Tetragonal NiAu4 from first principles

The starting structure is a guess, made by putting other elements into another crystal's structure, and relaxing or resizing it with learned potentials.

We optimised the atoms and lattice with plane-wave r2SCAN in VASP, keeping the symmetry. For comparison we relaxed it with PBEsol (VASP) and the machine-learned potential MACE-MPA-0.

Computing times, on virtual CPUs of a shared Intel Xeon server
Method | k-points | One run
r2SCAN (VASP) | 11×11×11 | not given
r2SCAN (GPAW) | 11×11×11 | 3.7 min on 8 CPUs
PBEsol (VASP) | 11×11×11 | not given
r2SCAN-L (VASP) | 11×11×11 | not given
mBEEF (VASP) | 11×11×11 | not given
MACE-MPA-0 | n/a | under 1 s on 1 CPU
PBEsol+DMFT (w2dynamics) | 10×10×10 | not given
One run is the wall time to compute the 5-atom cell from scratch, at fixed geometry with those k-points, plus any analysis of its bands, orbitals and charges, which differs between methods. DMFT's k-points and times are for primitive cells, which can have fewer atoms, and one run covers its bands and all the iterations of its loop.

The properties listed below are for a state with no moment on Ni. The density of states is a broadened average over interpolated bands, and can be 20% or more from the value at the Fermi level itself.

The crystal is tetragonal (I4/m). Its primitive cell in JSON:
{"lattice_angstrom": [[-3.2098, 3.2098, 1.9641], [3.2098, -3.2098, 1.9641], [3.2098, 3.2098, -1.9641]], "species": ["Ni", "Au", "Au", "Au", "Au"], "fractional": [[0.0, 0.0, 0.0], [0.2069, 0.3991, 0.606], [0.7931, 0.6009, 0.394], [0.6009, 0.2069, 0.8078], [0.3991, 0.7931, 0.1922]]}

Property | Method and value
Formation energy (eV/atom) | r2SCAN gives 0.070, PBEsol gives 0.048, MACE-MPA-0 gives 0.069
Volume per atom (Å³) | r2SCAN gives 16.19, PBEsol gives 15.72, MACE-MPA-0 gives 16.64
Bulk modulus (GPa) | MACE-MPA-0 gives 142
Density of states at E_F (states/eV per atom) | r2SCAN gives 0.46, PBEsol gives 0.47
Highest phonon at Γ (cm⁻¹) | PBEsol gives 163, MACE-MPA-0 gives 141

It has no band gap in r2SCAN, and the states at the Fermi level are mainly Ni d and Au d. Dynamical mean-field theory (PBEsol+DMFT in w2dynamics; U = 8.5 eV and J = 0.93 eV on Ni d) describes the paramagnet at 600 K. Such results depend on U and J. The paramagnet is a Fermi liquid. It has a mass enhancement of 2.2 and no large unscreened d moment.

At 0 K, PBEsol finds no imaginary vibration at the zone centre. In r2SCAN it is unstable against its elements.